Relaxed crystal structures

K2NaNi3H9 (R-3m), relaxed in r2SCAN:
{"group": "R-3m", "cell": {"a": 5.253, "c": 19.433}, "sites": [["K", "6c", 0, 0, 0.2171], ["Na", "3a", 0, 0, 0], ["Ni", "3b", 0, 0, 0.5], ["Ni", "6c", 0, 0, 0.3781], ["H", "9e", 0.5, 0, 0], ["H", "18h", 0.1314, 0.8686, 0.5594]]}

K2NiH4 (I4/mmm), relaxed in r2SCAN:
{"group": "I4/mmm", "cell": {"a": 5.69, "c": 7.464}, "sites": [["K", "4d", 0, 0.5, 0.25], ["Ni", "2a", 0, 0, 0], ["H", "8h", 0.1895, 0.1895, 0]]}

K3NiH4Br (P4/nmm), relaxed in r2SCAN:
{"group": "P4/nmm", "origin": 1, "cell": {"a": 5.676, "c": 11.228}, "sites": [["K", "2a", 0, 0, 0], ["K", "4f", 0, 0, 0.332], ["Ni", "2c", 0, 0.5, 0.1681], ["Br", "2c", 0, 0.5, 0.5105], ["H", "8j", 0.1902, 0.6902, 0.1674]]}

K8Ni3H12Br2 (Pm-3m), relaxed in r2SCAN:
{"group": "Pm-3m", "cell": {"a": 7.848}, "sites": [["K", "8g", 0.256, 0.256, 0.256], ["Ni", "3c", 0, 0.5, 0.5], ["Br", "1a", 0, 0, 0], ["Br", "1b", 0.5, 0.5, 0.5], ["H", "12h", 0.3053, 0.5, 0]]}

K2NiF6 (P63mc), relaxed in r2SCAN:
{"group": "P6_3mc", "cell": {"a": 5.618, "c": 9.2}, "sites": [["K", "2b", "1/3", "2/3", 0.89], ["K", "2a", 0, 0, 0.121], ["Ni", "2b", "1/3", "2/3", 0.2703], ["F", "6c", 0.1809, 0.8191, 0.3783], ["F", "6c", 0.4818, 0.5182, 0.1574]]}

K2NiF6 (R-3m), relaxed in r2SCAN:
{"group": "R-3m", "cell": {"a": 5.577, "c": 41.658}, "sites": [["K", "6c", "1/3", "2/3", 0.0289], ["K", "6c", "2/3", "1/3", 0.08], ["K", "6c", 0, 0, 0.1419], ["Ni", "3a", 0, 0, 0], ["Ni", "6c", "1/3", "2/3", 0.1118], ["F", "18h", 0.8475, 0.1525, 0.0242], ["F", "18h", 0.1835, 0.8165, 0.0869], ["F", "18h", 0.4872, 0.5128, 0.1355]]}

K2NiF6 (P-3m1), relaxed in r2SCAN:
{"group": "P-3m1", "cell": {"a": 5.628, "c": 13.907}, "sites": [["K", "2d", "1/3", "2/3", 0.0908], ["K", "2c", 0, 0, 0.2483], ["K", "2d", "1/3", "2/3", 0.4189], ["Ni", "1a", 0, 0, 0], ["Ni", "2d", "2/3", "1/3", 0.3302], ["F", "6i", 0.8509, 0.1491, 0.0739], ["F", "6i", 0.5147, 0.4853, 0.2587], ["F", "6i", 0.8152, 0.1848, 0.4048]]}

KNiF5 (P212121), relaxed in r2SCAN:
{"group": "P2_12_12_1", "cell": {"a": 11.068, "b": 7.143, "c": 4.784}, "sites": [["K", "4a", 0.8998, 0.6136, 0.0169], ["Ni", "4a", 0.8232, 0.1333, -0.0704], ["F", "4a", 0.8043, 0.9825, 0.2489], ["F", "4a", 0.9408, 0.2455, 0.1045], ["F", "4a", 0.8502, 0.2712, 0.6372], ["F", "4a", 0.9255, -0.0369, 0.8094], ["F", "4a", 0.7211, 0.3082, 0.0464]]}

KNiF5 (Pna21), relaxed in r2SCAN:
{"group": "Pna2_1", "cell": {"a": 11.393, "b": 7.141, "c": 4.744}, "sites": [["K", "4a", 0.1493, 0.6128, 0.07], ["Ni", "4a", 0.0722, 0.1319, -0.0281], ["F", "4a", 0.0542, 0.9772, 0.289], ["F", "4a", 0.1903, 0.2352, 0.1441], ["F", "4a", 0.1, 0.2736, 0.6812], ["F", "4a", 0.1675, 0.9592, 0.8421], ["F", "4a", 0.9767, 0.3101, 0.0981]]}

KNiF5 (Pna21), no spin, relaxed in r2SCAN:
{"group": "Pna2_1", "cell": {"a": 10.692, "b": 7.385, "c": 5.005}, "sites": [["K", "4a", 0.1758, 0.6464, 0.07], ["Ni", "4a", 0.058, 0.1463, 0.0448], ["F", "4a", 0.0401, 0.021, 0.3678], ["F", "4a", 0.1452, 0.3019, 0.2276], ["F", "4a", 0.0862, 0.2705, 0.7563], ["F", "4a", 0.1931, 0.0132, 0.9903], ["F", "4a", 0.9204, 0.2733, 0.0971]]}

KNiF5 (P21/c), relaxed in r2SCAN:
{"group": "P2_1/n", "cell": {"a": 5.735, "b": 4.745, "c": 13.694, "beta": 97.3}, "sites": [["K", "4e", 0.2917, 0.7788, 0.0905], ["Ni", "4e", 0.8194, 0.1676, 0.1674], ["F", "4e", 0.8604, 0.4867, 0.2484], ["F", "4e", 0.9836, 0.3358, 0.0857], ["F", "4e", 0.7965, 0.8752, 0.0899], ["F", "4e", 0.0808, 0.0353, 0.2322], ["F", "4e", 0.5556, 0.2953, 0.0999]]}
